Relaxed structures from a DFT study of the aqueous equilibrium [Ru(H2O)6]³⁺ + H2NSO3⁻ ⇌ [Ru(H2NSO3)(H2O)5]²⁺ + H2O; ligand, in any protonation state: sulfamate

They can include metastable forms and fragments. Learned potentials proposed many of the starting structures.

A dissolved species (12 H, 1 N, 8 O, 1 Ru and 1 S atoms, charge +2, doublet), relaxed in B3LYP-D4 in a continuum of water:
23
pbc="F F F"
Ru 0.557 0.324 0.489
O -0.968 0.94 -0.728
S -1.464 0.228 -1.969
N -2.064 -1.199 -1.347
O -2.507 1.012 -2.573
O -0.363 -0.175 -2.826
H -2.108 -1.92 -2.075
H -2.998 -1.064 -0.944
O 1.641 -0.506 -1.063
O 2.061 -0.204 1.791
O -0.445 1.221 2.065
O 1.476 2.118 0.15
O -0.375 -1.452 0.788
H 2.039 2.47 0.863
H -1.321 1.583 1.837
H 1.928 -1.424 -0.906
H -0.808 -1.572 1.653
H 1.905 -0.01 2.733
H 1.963 2.218 -0.688
H 1.118 -0.508 -1.902
H -1.056 -1.61 0.067
H 2.367 -1.128 1.738
H -0.577 0.656 2.848

A dissolved species (12 H, 1 N, 8 O, 1 Ru and 1 S atoms, charge +2, doublet), relaxed in B3LYP-D4 in a continuum of water:
23
pbc="F F F"
Ru -0.634 -0.368 -0.316
O 0.825 -0.595 1.205
S 1.447 0.52 1.95
N 2.386 1.301 0.652
O 2.417 0.084 2.903
O 0.519 1.553 2.33
H 3.202 0.725 0.396
H 2.716 2.231 0.953
O 0.465 1.005 -1.106
O -2.074 -0.19 -1.813
O 0.352 -1.862 -1.325
O -1.774 -1.858 0.634
O -1.727 0.999 0.758
H 1.726 1.382 -0.196
H 0.044 1.519 -1.815
H -2.564 -1.014 -1.986
H -1.718 0.091 -2.675
H 1.29 -1.981 -1.092
H 0.302 -1.83 -2.297
H -2.465 -2.3 0.11
H -1.284 -2.557 1.101
H -2.257 1.626 0.233
H -1.194 1.519 1.396

A dissolved species (12 H, 1 N, 8 O, 1 Ru and 1 S atoms, charge +2, doublet), relaxed in B3LYP-D4 in a continuum of water:
23
pbc="F F F"
Ru -0.033 -0.526 -0.582
O -0.406 1.481 -0.216
S -0.715 2.094 1.123
N 0.711 1.858 1.965
O -0.992 3.496 0.96
O -1.703 1.315 1.853
H 0.552 1.941 2.975
H 1.423 2.538 1.677
O 1.365 -0.54 0.877
O -1.408 -1.129 0.81
O -1.465 -0.49 -2.031
O 0.342 -2.503 -1.098
O 1.349 0.078 -1.972
H 2.287 -0.716 0.617
H 1.927 0.818 -1.711
H -2.145 -1.677 0.487
H -2.368 -0.234 -1.768
H 1.269 -2.703 -1.321
H 0.081 -3.155 -0.422
H -1.533 -1.265 -2.617
H 1.919 -0.61 -2.361
H -1.78 -0.368 1.322
H 1.325 0.297 1.434

A dissolved species (12 H, 1 N, 8 O, 1 Ru and 1 S atoms, charge +2, doublet), relaxed in B3LYP-D4 in a continuum of water:
23
pbc="F F F"
Ru -0.609 -0.309 -0.342
O 0.89 -0.597 1.132
S 1.531 0.487 1.906
N 2.431 1.327 0.617
O 2.529 0.015 2.812
O 0.611 1.5 2.355
H 1.75 1.44 -0.211
H 3.243 0.768 0.316
O 0.469 1.098 -1.102
O -2.08 -0.07 -1.799
O 0.375 -1.728 -1.458
O -1.727 -1.834 0.574
O -1.665 1.016 0.817
H 2.765 2.245 0.948
H 0.052 1.603 -1.819
H -2.654 -0.849 -1.912
H -1.729 0.13 -2.686
H -0.167 -2.247 -2.078
H 0.928 -2.357 -0.961
H -2.398 -2.29 0.038
H -1.232 -2.52 1.055
H -2.2 1.67 0.332
H -1.111 1.502 1.465

A dissolved species (12 H, 1 N, 8 O, 1 Ru and 1 S atoms, charge +2, doublet), relaxed in B3LYP-D4 in a continuum of water:
23
pbc="F F F"
Ru 0.466 0.257 -0.272
O -2.47 0.126 1.609
S -2.256 -1.184 1.007
N -1.37 -0.785 -0.457
O -1.308 -2.026 1.727
O -3.453 -1.857 0.567
H -2.005 -0.236 -1.053
H -1.207 -1.668 -0.962
O 0.958 -0.734 1.418
O 1.425 -1.139 -1.409
O 2.323 1.262 -0.158
O -0.468 1.687 0.82
O 0.029 1.293 -1.975
H 2.303 2.183 -0.473
H 0.646 2.002 -2.233
H 0.289 -1.406 1.717
H 2.398 -1.084 -1.425
H 0.089 2.211 1.422
H 1.859 -1.097 1.489
H -1.253 1.343 1.319
H 2.695 1.301 0.741
H -0.876 1.632 -2.109
H 1.188 -2.08 -1.309

A dissolved species (12 H, 1 N, 8 O, 1 Ru and 1 S atoms, charge +2, doublet), relaxed in B3LYP-D4 in a continuum of water:
23
pbc="F F F"
Ru 0.47 0.25 -0.184
O -2.536 0.273 1.609
S -2.342 -1.06 1.054
N -1.398 -0.734 -0.392
O -1.443 -1.908 1.828
O -3.544 -1.71 0.595
H -1.996 -0.187 -1.027
H -1.247 -1.639 -0.862
O 0.911 -0.769 1.504
O 1.412 -1.187 -1.289
O 2.322 1.247 0.036
O -0.411 1.705 0.92
O 0.073 1.307 -1.882
H 3.05 0.669 0.326
H 0.732 1.97 -2.158
H 0.199 -1.39 1.813
H 2.285 -0.945 -1.651
H 0.159 2.153 1.57
H 1.785 -1.192 1.574
H -1.243 1.404 1.37
H 2.645 1.695 -0.765
H -0.809 1.707 -1.997
H 0.927 -1.657 -1.992

A dissolved species (12 H, 1 N, 8 O, 1 Ru and 1 S atoms, charge +2, doublet), relaxed in B3LYP-D4 in a continuum of water:
23
pbc="F F F"
Ru 0.323 0.406 0.252
O -0.635 -2.419 -1.622
S -1.776 -1.522 -1.483
N -1.45 -0.737 0.057
O -1.774 -0.4 -2.412
O -3.049 -2.179 -1.321
H -1.462 -1.474 0.777
H -2.26 -0.135 0.263
O 0.862 -0.62 1.926
O 1.368 -0.864 -0.918
O 2.079 1.571 0.424
O -0.672 1.766 1.405
O -0.194 1.482 -1.384
H 2.068 2.219 1.151
H -0.75 0.971 -2.027
H 0.656 -1.571 1.998
H 2.271 -1.108 -0.649
H -0.147 2.26 2.061
H 1.781 -0.496 2.226
H -1.527 1.549 1.82
H 2.887 1.044 0.555
H 0.531 1.921 -1.863
H 0.868 -1.662 -1.235

A dissolved species (12 H, 1 N, 8 O, 1 Ru and 1 S atoms, charge +2, doublet), relaxed in B3LYP-D4 in a continuum of water:
23
pbc="F F F"
Ru 0.417 0.358 -0.189
O -2.519 0.042 1.675
S -2.274 -1.224 0.997
N -1.391 -0.721 -0.437
O -1.312 -2.09 1.668
O -3.455 -1.892 0.51
H -2.041 -0.159 -1.006
H -1.205 -1.572 -0.986
O 0.911 -0.703 1.456
O 1.421 -0.945 -1.389
O 2.2 1.465 0.069
O -0.559 1.703 0.971
O -0.023 1.512 -1.814
H 2.933 0.95 0.451
H -0.709 1.246 -2.453
H 0.277 -1.427 1.702
H 2.394 -0.9 -1.358
H -0.017 2.211 1.601
H 1.831 -1.002 1.558
H -1.337 1.314 1.449
H 2.555 1.862 -0.747
H 0.732 1.858 -2.324
H 1.171 -1.888 -1.405

A dissolved species (12 H, 1 N, 8 O, 1 Ru and 1 S atoms, charge +2, doublet), relaxed in B3LYP-D4 in a continuum of water:
23
pbc="F F F"
Ru 0.539 -0.251 -0.088
O -2.773 0.79 -0.609
S -2.295 1.349 0.65
N -0.566 1.498 0.365
O -2.348 0.421 1.773
O -2.759 2.683 0.937
H -0.163 1.935 1.207
H -0.446 2.189 -0.39
O 1.726 -1.945 -0.524
O 2.046 0.39 1.128
O -0.279 -1.206 1.495
O -0.912 -0.936 -1.315
O 1.424 0.69 -1.669
H 2.257 1.34 1.181
H 1.552 -2.719 0.041
H -1.063 -1.898 -1.333
H -1.156 -0.833 1.776
H 0.948 1.387 -2.157
H 1.642 -2.265 -1.44
H 1.852 0.117 -2.331
H -0.333 -2.178 1.459
H 2.89 -0.095 1.063
H -1.783 -0.463 -1.219

A dissolved species with 12 outer waters (36 H, 1 N, 20 O, 1 Ru and 1 S atoms, charge +2, doublet), relaxed in B3LYP-D4 in a continuum of water:
59
pbc="F F F"
Ru -0.184 -0.31 -0.073
O -3.203 -0.239 1.714
S -2.918 -1.618 1.344
N -1.974 -1.468 -0.102
O -2.011 -2.292 2.276
O -4.077 -2.402 0.977
H -2.603 -1.078 -0.828
H -1.728 -2.429 -0.402
O 0.267 -0.97 1.769
O 0.807 -1.847 -0.938
O 1.634 0.782 -0.016
O -1.211 1.276 0.719
O -0.642 0.348 -1.944
H 2.382 0.25 -0.387
H -1.608 0.278 -2.184
H -0.376 -1.578 2.195
H 1.801 -1.8 -0.904
H -0.667 2.031 1.149
H 1.195 -1.022 2.204
H -1.929 0.971 1.32
H 1.637 1.691 -0.434
H -0.307 1.224 -2.301
H 0.442 -2.775 -0.819
O 0.193 3.228 1.614
H 0.627 3.442 0.757
H 0.917 2.829 2.142
O 1.494 3.285 -0.85
H 2.311 3.773 -1.036
H 1.006 3.208 -1.71
O -0.564 -4.023 -0.63
H -0.556 -4.749 -1.271
H -0.588 -4.432 0.274
O 2.502 -1.017 2.987
H 3.246 -1.406 2.473
H 2.664 -0.047 2.996
O 4.564 -2.107 1.456
H 4.641 -3.074 1.51
H 5.449 -1.771 1.671
O 3.345 -1.152 -0.782
H 3.87 -1.511 -0.024
H 3.922 -1.179 -1.561
O 0.028 2.676 -2.996
H 0.413 2.636 -3.885
H -0.814 3.208 -3.069
O -2.259 4.056 -2.919
H -2.7 3.55 -2.194
H -2.838 3.956 -3.69
O 2.425 1.702 2.504
H 3.243 2.219 2.441
H 2.252 1.376 1.592
O -0.73 -4.77 1.956
H -1.268 -3.983 2.182
H -1.293 -5.531 2.162
O -3.256 2.499 -0.893
H -3.926 2.83 -0.275
H -2.511 2.191 -0.335
O -3.266 0.096 -2.162
H -3.764 -0.007 -2.987
H -3.508 0.975 -1.783
